Relaxed point defects in Lu3TaO7 (C2221)

Each is one defect in a periodic cell, named by the atoms that it adds and removes. Nearby atoms may have rearranged, and its site needn't be the most stable one. Unless it was free, the lattice is the bulk crystal's, which may come from another functional.

Zr in place of one Lu atom (Lu35O84Ta12Zr, charge +1), relaxed in r2SCAN:
132
Lattice="11.1555 5.1629 0 0 10.3257 7.3055 0 -10.3257 7.3055" pbc="T T T"
O 8.767 3.795 0.335
O 3.691 0.756 1.841
O 0.017 1.321 1.834
O 7.435 1.334 1.82
Lu 5.444 2.404 1.767
O 3.709 3.724 1.822
O 11.137 3.699 1.809
O 7.443 5.904 1.83
Lu 1.993 2.4 1.897
Lu 9.419 2.372 1.885
O 2.305 -1.267 3.33
O 6.029 3.852 3.343
O 9.833 8.972 3.311
O 8.951 3.858 3.446
O 5.247 -1.282 3.465
O 1.562 3.834 3.549
Lu 10.866 5.094 3.599
Lu 3.468 5.151 3.644
Ta 3.724 0.001 3.663
Lu 7.179 -0.007 3.653
Ta 11.146 -0.005 3.664
Ta 7.412 5.16 3.655
O 1.546 -3.872 3.838
O 5.289 1.269 3.827
O 8.995 6.412 3.853
O 9.819 1.341 3.991
O 6.115 6.526 3.998
O 2.492 1.422 4.112
Lu 1.992 -2.388 5.417
Lu 9.434 -2.407 5.418
O 0.095 1.539 5.427
Lu 5.71 2.753 5.421
Lu 1.999 7.916 5.412
Lu 9.416 7.927 5.403
O 0.017 -5.922 5.484
O 3.718 -3.715 5.483
Lu 5.456 -2.409 5.546
O 7.443 -1.343 5.479
O 3.736 -0.771 5.483
O 7.437 1.442 5.478
Zr 1.718 2.769 5.549
O 3.633 3.771 5.517
O 11.14 3.857 5.487
O 0.038 4.375 5.48
O 7.444 4.403 5.478
O 3.731 6.582 5.477
Lu 5.441 7.932 5.548
O 7.439 8.981 5.48
Lu 9.158 2.759 5.551
O 1.339 -3.809 6.967
O 8.801 -3.837 6.973
O 2.215 1.323 7.034
O 5.103 1.326 6.983
O 1.356 6.493 6.971
O 8.855 6.455 6.957
O 5.064 11.672 6.976
O 2.18 -9.046 7.121
O 5.905 -3.885 7.123
O 9.614 1.271 7.125
O 5.914 6.452 7.125
O 9.628 11.587 7.103
Ta 0.019 -5.165 7.306
Lu 4 -5.16 7.304
Ta 7.459 -5.169 7.307
Lu 0.278 -0.008 7.325
Ta 3.766 -0.008 7.304
Lu 7.711 -0.004 7.31
Ta 0.013 5.167 7.302
Lu 3.983 5.171 7.323
Ta 7.462 5.163 7.302
Lu 0.28 10.328 7.291
Ta 3.737 10.329 7.31
Lu 7.697 10.319 7.304
O 5.896 -6.438 7.496
O 9.62 -1.283 7.491
O 2.181 -1.247 7.5
O 1.379 3.78 7.55
O 5.884 3.896 7.477
O 2.181 9.045 7.493
O 9.622 9.039 7.484
O 1.347 -6.501 7.664
O 5.078 -1.343 7.651
O 8.751 3.794 7.662
O 5.072 8.994 7.652
O 0.005 -4.419 9.138
O 3.726 -3.824 9.132
Lu 1.735 -2.765 9.063
Lu 9.172 -2.772 9.065
O 7.446 -1.449 9.142
O 3.69 0.758 9.121
O 0.026 1.346 9.127
O 7.442 1.332 9.144
Lu 5.453 2.405 9.066
O 3.726 3.734 9.134
O 11.154 3.723 9.113
O 0.02 5.879 9.128
O 7.452 5.916 9.127
O 3.721 6.514 9.139
Lu 1.732 7.57 9.077
Lu 9.174 7.557 9.071
O 7.445 8.879 9.136
Lu 5.721 -2.77 9.205
Lu 2.006 2.414 9.191
Lu 9.427 2.394 9.203
Lu 5.721 7.556 9.196
O 2.357 -1.34 10.625
O 6.105 3.819 10.614
O 9.814 8.985 10.625
O 5.249 -1.274 10.769
O 1.553 3.892 10.766
O 8.989 3.876 10.785
Ta 3.69 0.003 10.957
Lu 7.145 -0.001 10.958
Ta 11.142 0.004 10.96
Lu 3.454 5.172 10.968
Ta 7.429 5.161 10.955
Lu 10.901 5.162 10.965
O 1.564 -3.909 11.13
O 5.248 1.281 11.139
O 8.992 6.435 11.141
O 2.368 1.347 11.296
O 9.835 1.329 11.332
O 6.096 6.501 11.295
Lu 5.711 2.765 12.72
O 0.008 -1.349 12.784
O 3.715 -0.745 12.786
O 0.009 1.437 12.787
O 7.436 1.441 12.784
O 3.724 3.828 12.786
O 7.433 4.419 12.784
Lu 1.735 2.765 12.854
Lu 9.158 2.775 12.854

Zr in place of one Lu atom (Lu17O42Ta6Zr, charge +1), loosely relaxed in HSE06:
66
Lattice="3.7185 -5.1629 -7.3055 3.7185 5.1629 -7.3055 7.437 0 7.3055" pbc="T T T"
Lu 7.146 -0.062 -11.012
Ta 11.136 0.003 -10.935
O 7.532 1.557 -9.178
Lu 5.691 2.758 -9.207
Lu 5.436 -2.388 -9.066
O 7.423 -1.296 -9.124
O 11.153 -0.777 -9.129
O 5.126 1.281 -7.648
O 9.651 1.334 -7.582
O 5.913 -3.898 -7.511
Ta 3.735 -0.006 -7.314
Lu 7.713 0.01 -7.299
Ta 11.188 -0.007 -7.311
O 9.602 -1.231 -7.111
O 5.904 3.882 -7.135
O 4.991 -1.39 -6.943
O 3.732 -3.842 -5.47
Lu 9.154 -2.739 -5.533
O 7.406 -1.428 -5.51
O 3.733 0.731 -5.48
O 11.124 0.747 -5.495
O 7.456 1.35 -5.479
Lu 5.455 2.407 -5.541
O 3.703 3.707 -5.497
Lu 5.699 -2.762 -5.399
Lu 9.435 2.415 -5.431
O 2.407 -1.341 -3.995
O 9.74 -1.298 -3.958
O 6.021 3.893 -3.973
O 12.662 -1.295 -3.858
O 8.942 3.891 -3.853
O 5.281 -1.328 -3.739
Ta 3.709 0.007 -3.651
Lu 7.187 -0.007 -3.653
Ta 11.125 0.004 -3.66
O 8.973 -3.887 -3.483
O 5.282 1.262 -3.489
O 12.699 1.255 -3.474
O 2.42 1.338 -3.285
O 9.834 1.362 -3.32
O 6.193 -3.743 -3.193
Lu 9.417 -2.412 -1.884
Lu 5.7 2.757 -1.887
O 11.153 -3.712 -1.843
Zr 5.427 -2.387 -1.758
O 7.331 -1.403 -1.792
O 3.762 -0.773 -1.824
O 11.158 -0.738 -1.835
O 7.433 1.414 -1.825
Lu 9.159 2.747 -1.763
O 11.151 3.824 -1.831
O 8.819 -3.855 -0.323
O 5.043 1.349 -0.319
O 9.632 1.276 -0.177
Lu 0.264 0.009 -0.017
Ta 3.72 0.011 0
Lu 7.694 -0.008 0.015
O 5.093 -1.369 0.232
O 9.593 -1.269 0.158
O 8.757 3.81 0.34
Lu 9.177 -2.757 1.758
O 7.439 -1.437 1.839
O 3.689 0.718 1.835
O 7.421 1.339 1.823
Lu 9.419 2.381 1.88
Lu 7.138 0.001 3.65

Zr in place of one Lu atom (Lu17O42Ta6Zr, atomic moments summing to 0.7 μB), loosely relaxed in HSE06:
66
Lattice="3.7185 -5.1629 -7.3055 3.7185 5.1629 -7.3055 7.437 0 7.3055" pbc="T T T"
Lu 7.155 -0.081 -11.007
O 7.54 1.454 -9.186
Lu 5.695 2.709 -9.196
Lu 5.41 -2.396 -9.072
O 7.414 -1.35 -9.119
O 11.162 -0.75 -9.15
O 5.116 1.273 -7.606
O 9.633 1.325 -7.577
O 5.916 -3.863 -7.494
Lu 7.716 0.011 -7.311
Ta 11.194 -0.002 -7.325
Ta 3.696 -0.004 -7.249
O 9.598 -1.226 -7.119
O 5.942 3.904 -7.129
O 4.942 -1.41 -6.936
O 3.73 -3.855 -5.459
Lu 9.158 -2.749 -5.526
O 7.401 -1.426 -5.523
O 11.119 0.745 -5.495
O 7.464 1.359 -5.487
Lu 5.46 2.417 -5.549
Lu 9.442 2.448 -5.469
O 3.702 3.695 -5.506
Lu 5.69 -2.75 -5.389
O 3.714 0.713 -5.424
O 6.009 3.905 -3.96
O 2.395 -1.341 -3.938
O 9.718 -1.273 -3.945
O 12.66 -1.292 -3.858
O 8.955 3.903 -3.868
O 5.281 -1.3 -3.741
Lu 7.165 -0.019 -3.675
Ta 11.123 0.011 -3.651
O 8.994 -3.879 -3.479
Ta 3.676 0.058 -3.501
O 12.716 1.241 -3.477
O 5.258 1.289 -3.487
O 2.194 1.286 -3.374
O 9.888 1.407 -3.318
O 6.213 -3.736 -3.237
Lu 9.407 -2.389 -1.867
O 7.455 1.42 -1.887
Lu 5.717 2.759 -1.875
O 11.124 -3.71 -1.775
Zr 5.44 -2.419 -1.777
O 7.334 -1.408 -1.825
O 3.767 -1.022 -1.824
O 11.155 -0.715 -1.818
Lu 9.167 2.763 -1.77
O 11.17 3.824 -1.814
O 8.773 -3.814 -0.319
Ta 3.754 0.073 -0.161
O 5.24 1.316 -0.244
O 9.613 1.289 -0.174
Lu 0.308 -0.008 0.007
Lu 7.555 0 0.012
O 5.209 -1.326 0.159
O 9.552 -1.247 0.164
O 8.76 3.822 0.333
Lu 9.187 -2.725 1.793
O 3.708 0.717 1.783
O 7.413 1.355 1.825
O 7.449 -1.422 1.864
Lu 9.408 2.358 1.875
Ta 3.723 0.008 3.601
Lu 7.222 0.038 3.67

Zr in place of one Lu atom (Lu17O42Ta6Zr, charge -1), loosely relaxed in HSE06:
66
Lattice="3.7185 -5.1629 -7.3055 3.7185 5.1629 -7.3055 7.437 0 7.3055" pbc="T T T"
Lu 7.149 -0.075 -11.002
O 11.157 -0.737 -9.16
O 7.544 1.421 -9.195
Lu 5.689 2.697 -9.184
Lu 5.46 -2.469 -9.075
O 7.409 -1.342 -9.119
O 5.125 1.274 -7.585
O 9.615 1.31 -7.572
O 5.89 -3.845 -7.41
Lu 7.708 0.005 -7.312
Ta 11.186 -0.004 -7.335
Ta 3.692 -0.001 -7.205
O 5.946 3.92 -7.161
O 9.591 -1.239 -7.121
O 4.961 -1.391 -6.921
Lu 5.461 2.428 -5.564
Lu 9.154 -2.767 -5.508
O 7.405 -1.419 -5.509
O 11.118 0.732 -5.491
O 7.467 1.364 -5.497
Lu 9.442 2.458 -5.495
O 3.706 3.705 -5.513
O 3.715 -3.84 -5.44
Lu 5.689 -2.745 -5.369
O 3.684 0.74 -5.407
O 6.015 3.912 -3.972
O 2.325 -1.316 -3.862
O 9.733 -1.288 -3.938
O 12.675 -1.296 -3.864
O 8.938 3.879 -3.885
O 5.263 -1.282 -3.723
Lu 7.141 -0.021 -3.688
Ta 11.129 -0.001 -3.632
O 9.033 -3.895 -3.466
O 12.722 1.232 -3.472
O 2.054 1.253 -3.46
O 5.258 1.302 -3.533
Ta 3.656 0.101 -3.391
O 6.231 -3.729 -3.253
O 9.906 1.41 -3.32
Lu 9.419 -2.383 -1.854
O 7.444 1.426 -1.918
Lu 5.681 2.723 -1.882
Zr 5.454 -2.438 -1.785
O 7.35 -1.407 -1.845
O 3.781 -1.112 -1.821
O 11.167 -0.718 -1.803
Lu 9.163 2.773 -1.792
O 11.164 3.826 -1.802
O 11.127 -3.712 -1.725
O 8.733 -3.787 -0.316
Ta 3.749 0.113 -0.271
O 5.317 1.283 -0.207
O 9.61 1.292 -0.204
Lu 0.315 -0.01 0.03
Lu 7.483 0.001 -0.002
O 5.252 -1.316 0.11
O 9.566 -1.252 0.187
O 8.773 3.832 0.311
Lu 9.187 -2.699 1.831
O 3.734 0.743 1.767
O 7.412 1.362 1.803
Lu 9.41 2.352 1.843
O 7.445 -1.409 1.861
Ta 3.747 0.008 3.559
Lu 7.34 0.056 3.678

W in place of one Lu atom (Lu17O42Ta6W, charge +3), loosely relaxed in r2SCAN:
66
Lattice="3.7185 -5.1629 -7.3055 3.7185 5.1629 -7.3055 7.437 0 7.3055" pbc="T T T"
Lu 7.193 -0.169 -11.098
Ta 11.12 0.015 -10.904
O 7.725 1.79 -9.326
Lu 5.7 2.783 -9.214
Lu 5.435 -2.378 -9.136
O 7.381 -1.268 -9.126
O 11.138 -0.827 -9.127
O 9.887 1.552 -7.805
O 5.292 1.215 -7.662
O 5.902 -3.883 -7.562
Ta 11.196 -0.053 -7.303
Ta 3.783 -0.007 -7.328
O 9.497 -1.081 -7.077
Lu 7.291 -0.224 -7.119
O 5.916 3.885 -7.145
O 5.204 -1.334 -6.936
O 3.677 3.688 -5.582
O 3.761 -3.855 -5.465
Lu 9.196 -2.723 -5.505
O 3.817 0.718 -5.487
O 11.084 0.769 -5.512
O 7.448 1.321 -5.495
Lu 5.477 2.446 -5.522
Lu 9.42 2.389 -5.454
O 7.401 -1.488 -5.367
Lu 5.686 -2.79 -5.302
O 2.454 -1.348 -3.989
O 9.757 -1.335 -3.903
O 12.659 -1.314 -3.916
O 8.882 3.856 -3.893
O 5.855 4.01 -3.924
Ta 11.13 0.002 -3.666
O 5.342 -1.38 -3.58
Ta 3.748 0.023 -3.643
Lu 7.255 0.048 -3.581
O 8.994 -3.921 -3.499
O 5.334 1.276 -3.478
O 12.716 1.236 -3.442
O 9.756 1.315 -3.35
O 2.465 1.347 -3.299
O 6.308 -3.64 -3.076
O 11.176 -3.735 -1.896
Lu 9.448 -2.484 -1.869
O 11.157 3.786 -1.854
O 7.256 -1.43 -1.763
O 11.208 -0.763 -1.831
O 3.836 -0.747 -1.81
O 7.422 1.392 -1.753
Lu 9.146 2.719 -1.786
Lu 5.665 2.799 -1.842
W 5.47 -2.335 -1.686
O 8.958 -3.967 -0.273
O 9.719 1.264 -0.205
O 5.045 1.385 -0.248
Lu 0.209 0.03 -0.058
Lu 7.737 -0.016 0.049
Ta 3.656 0.084 -0.008
O 5.119 -1.452 0.074
O 9.676 -1.303 0.18
O 8.67 3.711 0.337
Lu 9.192 -2.783 1.78
O 7.434 -1.461 1.82
O 7.443 1.309 1.816
O 3.622 0.689 1.852
Lu 9.43 2.335 1.873
Lu 7.126 -0.043 3.621

W in place of one Lu atom (Lu17O42Ta6W, charge +1, atomic moments summing to 1.9 μB), loosely relaxed in r2SCAN:
66
Lattice="3.7185 -5.1629 -7.3055 3.7185 5.1629 -7.3055 7.437 0 7.3055" pbc="T T T"
Lu 7.153 -0.077 -11.019
O 7.651 1.687 -9.47
Lu 5.768 2.776 -9.218
Lu 5.445 -2.464 -9.113
O 7.378 -1.304 -9.104
O 11.147 -0.826 -9.132
O 5.284 1.231 -7.674
O 9.626 1.352 -7.582
O 5.875 -3.849 -7.421
Ta 3.8 0.003 -7.326
Ta 11.156 -0.048 -7.311
O 9.517 -1.202 -7.076
Lu 7.425 -0.175 -7.119
O 5.925 3.856 -7.072
O 5.183 -1.297 -6.894
O 3.718 -3.86 -5.485
Lu 9.17 -2.782 -5.512
O 11.103 0.733 -5.496
O 3.777 0.781 -5.504
Lu 5.45 2.422 -5.495
Lu 9.413 2.373 -5.465
O 3.696 3.707 -5.525
O 7.395 -1.476 -5.357
O 7.418 1.311 -5.428
Lu 5.666 -2.794 -5.342
O 2.461 -1.399 -4.09
O 9.818 -1.382 -3.946
O 12.688 -1.293 -3.891
O 8.948 3.842 -3.877
O 5.953 3.925 -3.938
Ta 3.669 0.001 -3.667
Ta 11.138 -0.015 -3.654
O 5.239 -1.322 -3.55
Ta 7.453 5.133 -3.647
O 9.05 -3.946 -3.491
Lu 7.116 0.018 -3.541
O 2.214 1.293 -3.457
O 12.69 1.257 -3.457
O 5.224 1.296 -3.441
O 9.785 1.306 -3.326
O 6.317 -3.727 -3.184
Lu 9.443 -2.448 -1.892
O 11.195 3.787 -1.86
O 11.148 -3.756 -1.787
O 7.37 -1.439 -1.77
O 11.226 -0.793 -1.822
O 3.345 -0.438 -1.835
O 7.421 1.411 -1.788
Lu 9.177 2.746 -1.795
Lu 5.676 2.795 -1.843
W 5.583 -2.54 -1.735
O 8.736 -3.843 -0.346
O 5.055 1.364 -0.281
O 9.704 1.267 -0.232
Lu 0.317 -0.023 -0.01
Ta 3.727 0.004 -0.013
Lu 7.739 -0.03 0.009
O 5.062 -1.41 0.087
O 9.683 -1.292 0.179
O 8.739 3.784 0.314
Lu 9.158 -2.806 1.729
O 7.425 -1.462 1.795
O 3.68 0.719 1.843
O 7.427 1.318 1.77
Lu 9.423 2.372 1.848
Lu 7.231 0.007 3.642

W in place of one Lu atom (Lu17O42Ta6W, charge -1, atomic moments summing to 1.8 μB), loosely relaxed in r2SCAN:
66
Lattice="3.7185 -5.1629 -7.3055 3.7185 5.1629 -7.3055 7.437 0 7.3055" pbc="T T T"
Lu 7.372 -0.02 -10.983
O 7.68 1.525 -9.183
Lu 5.478 -2.376 -9.136
Lu 5.832 2.763 -9.098
O 7.431 -1.322 -9.025
O 6.167 -3.843 -7.599
O 5.334 1.238 -7.564
Ta 11.027 0.133 -7.468
Lu 14.513 0.026 -7.336
Ta 3.731 0.054 -7.308
Lu 7.261 -0.014 -7.178
O 9.254 1.105 -7.188
O 5.176 -1.312 -7.063
O 9.804 -1.367 -7.041
O 6.3 3.682 -6.926
O 3.741 3.791 -5.597
O 3.693 -3.787 -5.511
Lu 5.705 -2.801 -5.546
Lu 9.203 -2.786 -5.458
O 11.211 0.76 -5.539
O 3.72 0.868 -5.489
O 7.458 -1.465 -5.442
Lu 9.336 2.397 -5.36
O 7.302 1.312 -5.278
Lu 5.436 2.506 -5.341
O 5.078 -1.152 -4.158
O 8.594 3.812 -3.965
O 9.922 -1.38 -3.938
O 2.191 -1.25 -3.916
O 12.805 -1.222 -3.891
Ta 3.664 0.021 -3.658
Ta 11.237 0.025 -3.716
O 5.749 4.076 -3.746
Lu 6.993 -0.063 -3.624
Ta 7.379 -5.04 -3.451
O 6.004 -3.575 -3.463
O 2.141 1.335 -3.489
O 8.983 -3.909 -3.395
O 12.766 1.305 -3.394
O 9.9 1.382 -3.399
O 5.119 1.334 -3.296
Lu 9.462 -2.37 -1.855
O 7.329 -1.545 -1.899
Lu 9.173 2.744 -1.884
O 11.176 -3.677 -1.78
O 11.204 -0.695 -1.837
O 3.57 -0.576 -1.835
O 7.465 1.299 -1.841
O 11.218 3.844 -1.833
O 7.483 4.193 -1.809
Lu 5.722 2.759 -1.717
W 5.872 -2.975 -1.561
O 9.902 1.451 -0.328
O 8.947 -3.811 -0.235
O 5.344 1.184 -0.128
O 5.373 -1.452 -0.013
Lu 7.237 -0.111 0.018
Ta 3.774 -0.04 0.044
O 9.633 -1.188 0.234
O 8.92 3.978 0.185
Lu 9.425 2.478 1.726
Lu 9.136 -2.728 1.821
O 7.503 1.326 1.771
O 7.358 -1.446 1.906
O 3.687 0.702 1.887
Lu 7.668 0.072 3.668

W in place of one Lu atom (Lu17O42Ta6W, charge -3), loosely relaxed in r2SCAN:
66
Lattice="3.7185 -5.1629 -7.3055 3.7185 5.1629 -7.3055 7.437 0 7.3055" pbc="T T T"
Lu 7.425 -0.024 -10.991
Ta 11.022 0.181 -10.691
Lu 5.432 -2.424 -9.128
O 7.405 -1.353 -9.069
Lu 5.892 2.763 -9.114
O 7.712 1.45 -9.048
O 6.005 -3.88 -7.554
Ta 11.071 0.209 -7.565
O 5.177 1.255 -7.639
Lu 14.585 0.008 -7.319
Lu 7.701 0.022 -7.246
O 9.476 1.447 -7.2
O 9.615 -1.16 -7.088
O 4.89 -1.432 -7.04
O 6.303 3.669 -6.973
Lu 5.645 -2.799 -5.577
O 3.661 -3.846 -5.533
Lu 9.137 -2.71 -5.51
O 7.383 -1.441 -5.543
O 3.728 0.798 -5.496
O 11.233 0.755 -5.545
O 3.749 3.727 -5.543
Lu 5.455 2.426 -5.421
O 7.422 1.334 -5.318
Lu 9.394 2.533 -5.266
O 5.187 -1.165 -4.106
O 9.733 -1.23 -3.956
O 2.444 -1.425 -3.914
O 12.701 -1.292 -3.902
O 5.866 3.926 -3.817
Lu 7.042 -0.076 -3.662
Ta 11.218 0.028 -3.745
O 8.959 4.002 -3.749
O 5.623 -3.838 -3.647
Ta 3.694 -0.018 -3.631
O 9.011 -3.812 -3.52
O 2.228 1.302 -3.453
O 12.806 1.238 -3.382
O 5.218 1.309 -3.388
O 9.98 1.454 -3.349
O 11.117 -3.696 -1.85
Lu 9.382 -2.407 -1.864
O 7.217 -1.649 -1.908
O 11.143 -0.715 -1.867
W 6.062 -3.259 -1.812
O 3.695 -0.555 -1.785
O 7.473 1.245 -1.849
Lu 9.217 2.73 -1.785
Lu 5.728 2.766 -1.816
O 11.27 3.815 -1.806
O 7.524 4.102 -1.804
O 9.052 -3.834 -0.203
O 9.671 1.348 -0.196
O 5.187 1.4 -0.214
Ta 11.13 0.034 -0.037
O 9.47 -1.192 0.15
Ta 3.789 0.004 0.109
Lu 7.371 -0.045 0.08
O 8.979 3.964 0.188
O 5.374 -1.052 0.484
Lu 9.175 -2.76 1.805
O 7.418 1.369 1.776
Lu 9.421 2.424 1.789
O 3.665 0.79 1.918
O 7.488 -1.431 1.997
Lu 7.186 0.043 3.684

W in place of one Lu atom (Lu17O42Ta6W, charge -2, atomic moments summing to 0.8 μB), loosely relaxed in r2SCAN:
66
Lattice="3.7185 -5.1629 -7.3055 3.7185 5.1629 -7.3055 7.437 0 7.3055" pbc="T T T"
Lu 7.374 -0.034 -11.018
Lu 5.454 -2.426 -9.133
O 7.416 -1.336 -9.091
O 7.737 1.474 -9.061
Lu 5.894 2.766 -9.112
O 6.066 -3.847 -7.567
O 5.266 1.218 -7.612
Ta 11.061 0.176 -7.509
Lu 14.549 -0.001 -7.33
Lu 7.629 0.03 -7.239
O 9.469 1.42 -7.226
O 9.602 -1.159 -7.09
O 4.902 -1.436 -7.038
O 6.263 3.701 -6.977
O 3.643 -3.846 -5.564
Lu 5.642 -2.806 -5.579
Lu 9.138 -2.703 -5.496
O 7.377 -1.446 -5.54
O 3.738 0.79 -5.492
O 11.221 0.775 -5.534
O 3.743 3.731 -5.54
Lu 5.46 2.426 -5.423
O 7.426 1.332 -5.324
Lu 9.397 2.519 -5.273
O 5.189 -1.196 -4.079
O 2.426 -1.422 -3.915
O 12.69 -1.293 -3.909
O 9.715 -1.211 -3.935
O 5.925 3.903 -3.839
O 8.949 4.004 -3.756
Lu 7.048 -0.079 -3.673
Ta 11.223 0.045 -3.729
O 5.622 -3.888 -3.643
Ta 3.699 -0.031 -3.634
O 8.986 -3.801 -3.472
O 2.225 1.29 -3.451
Ta 7.325 -5.005 -3.436
O 12.815 1.234 -3.381
O 5.217 1.3 -3.388
O 9.992 1.471 -3.334
Lu 9.451 -2.34 -1.866
O 7.221 -1.69 -1.899
O 11.167 -0.709 -1.864
O 11.122 -3.686 -1.824
W 6.052 -3.243 -1.829
O 3.702 -0.57 -1.79
O 7.487 1.234 -1.849
Lu 5.72 2.742 -1.816
Lu 9.189 2.736 -1.787
O 11.258 3.817 -1.797
O 7.477 4.135 -1.802
O 8.971 -3.812 -0.253
O 5.247 1.364 -0.196
O 9.745 1.394 -0.209
Ta 11.157 0.048 -0.029
O 9.489 -1.171 0.143
Ta 3.789 -0.007 0.093
Lu 7.32 -0.038 0.097
O 8.924 3.969 0.216
O 5.346 -1.1 0.472
Lu 9.168 -2.728 1.785
O 7.418 1.373 1.798
Lu 9.424 2.412 1.8
O 3.683 0.791 1.914
O 7.476 -1.416 1.987
Lu 7.194 0.041 3.701

W in place of one Lu atom (Lu17O42Ta6W, atomic moments summing to 0.9 μB), loosely relaxed in r2SCAN:
66
Lattice="3.7185 -5.1629 -7.3055 3.7185 5.1629 -7.3055 7.437 0 7.3055" pbc="T T T"
Lu 7.341 -0.061 -11.036
Ta 11.124 0.078 -10.805
Lu 5.485 -2.369 -9.136
O 7.728 1.641 -9.122
Lu 5.807 2.785 -9.098
O 7.434 -1.286 -9.031
O 6.169 -3.825 -7.594
O 5.324 1.244 -7.575
Ta 11.053 0.11 -7.445
Lu 14.52 0.033 -7.34
Ta 3.726 0.059 -7.307
O 9.248 1.053 -7.262
Lu 7.22 -0.033 -7.161
O 9.851 -1.397 -7.015
O 5.169 -1.309 -7.048
O 6.3 3.693 -6.929
O 3.731 3.79 -5.592
O 3.697 -3.786 -5.502
Lu 5.701 -2.793 -5.528
O 11.2 0.765 -5.539
O 3.723 0.868 -5.493
Lu 9.205 -2.783 -5.44
O 7.456 -1.465 -5.439
Lu 9.348 2.364 -5.395
O 7.305 1.308 -5.294
Lu 5.437 2.514 -5.349
O 5.085 -1.152 -4.138
O 8.574 3.778 -4.005
O 9.9 -1.37 -3.915
O 2.194 -1.246 -3.917
O 12.789 -1.228 -3.906
O 5.738 4.097 -3.76
Ta 3.667 0.029 -3.661
Ta 11.231 0.028 -3.703
Lu 6.998 -0.051 -3.63
O 2.15 1.344 -3.485
O 8.982 -3.928 -3.372
O 6.082 -3.552 -3.408
O 12.781 1.294 -3.384
O 9.904 1.391 -3.405
O 5.129 1.343 -3.307
Lu 9.487 -2.366 -1.85
O 7.272 -1.6 -1.901
Lu 9.17 2.733 -1.884
O 11.182 -3.667 -1.774
O 11.215 -0.695 -1.835
O 3.564 -0.558 -1.837
O 7.465 1.282 -1.841
O 11.208 3.847 -1.83
O 7.47 4.202 -1.816
Lu 5.717 2.753 -1.705
W 5.857 -2.93 -1.559
O 9.886 1.447 -0.326
O 8.942 -3.815 -0.244
O 5.351 1.167 -0.119
O 5.379 -1.488 -0.039
Lu 7.257 -0.107 0.044
Ta 3.759 -0.022 0.03
O 9.619 -1.186 0.221
O 8.923 3.978 0.187
Lu 9.417 2.465 1.727
Lu 9.135 -2.719 1.823
O 7.499 1.315 1.778
O 7.349 -1.448 1.91
O 3.681 0.71 1.883
Lu 7.685 0.073 3.672

W in place of one Lu atom (Lu17O42Ta6W, charge +2, atomic moments summing to 1 μB), loosely relaxed in r2SCAN:
66
Lattice="3.7185 -5.1629 -7.3055 3.7185 5.1629 -7.3055 7.437 0 7.3055" pbc="T T T"
Lu 7.19 -0.223 -11.139
Lu 5.711 2.828 -9.191
Lu 5.481 -2.44 -9.121
O 7.376 -1.227 -9.128
O 11.152 -0.824 -9.141
O 7.737 1.931 -9.063
O 5.251 1.24 -7.657
O 10.046 1.551 -7.667
O 5.829 -3.841 -7.424
Ta 11.227 -0.072 -7.288
Ta 3.774 -0.013 -7.323
O 9.502 -1.058 -7.064
Lu 7.276 -0.198 -7.113
O 5.958 3.874 -7.06
O 5.224 -1.29 -6.906
O 3.652 3.679 -5.619
Lu 9.171 -2.727 -5.517
O 3.777 0.742 -5.51
O 11.156 0.738 -5.485
O 7.442 1.346 -5.511
Lu 5.444 2.422 -5.533
Lu 9.444 2.361 -5.531
O 3.763 -3.863 -5.413
Lu 5.688 -2.791 -5.336
O 7.401 -1.453 -5.323
O 2.487 -1.369 -4.046
O 12.67 -1.296 -3.953
O 9.859 -1.414 -3.917
O 8.873 3.816 -3.941
O 5.828 4.018 -3.934
Ta 7.427 5.115 -3.653
Ta 3.731 0.03 -3.645
Ta 11.151 -0.018 -3.644
Lu 7.232 0.084 -3.569
O 5.294 -1.298 -3.508
O 5.314 1.318 -3.492
O 8.976 -3.955 -3.45
O 9.682 1.244 -3.384
O 12.722 1.239 -3.389
O 2.433 1.43 -3.425
O 6.264 -3.695 -3.165
O 11.219 -3.768 -1.936
Lu 9.496 -2.498 -1.862
O 11.132 3.776 -1.852
W 5.663 -2.473 -1.762
O 7.415 -1.467 -1.812
O 11.243 -0.809 -1.818
O 3.352 -0.423 -1.827
Lu 9.135 2.684 -1.791
Lu 5.651 2.823 -1.836
O 7.37 1.39 -1.728
O 4.929 1.505 -0.271
O 9.091 -4.061 -0.241
O 9.686 1.21 -0.249
Lu 0.2 0.062 -0.054
O 5.212 -1.272 -0.017
Lu 7.696 -0.088 0.037
Ta 3.693 0.05 -0.017
O 9.688 -1.345 0.189
O 8.642 3.63 0.301
Lu 9.21 -2.818 1.796
O 7.447 -1.494 1.84
O 7.397 1.27 1.789
Lu 9.402 2.306 1.849
O 3.669 0.734 1.856
Lu 7.13 -0.047 3.618
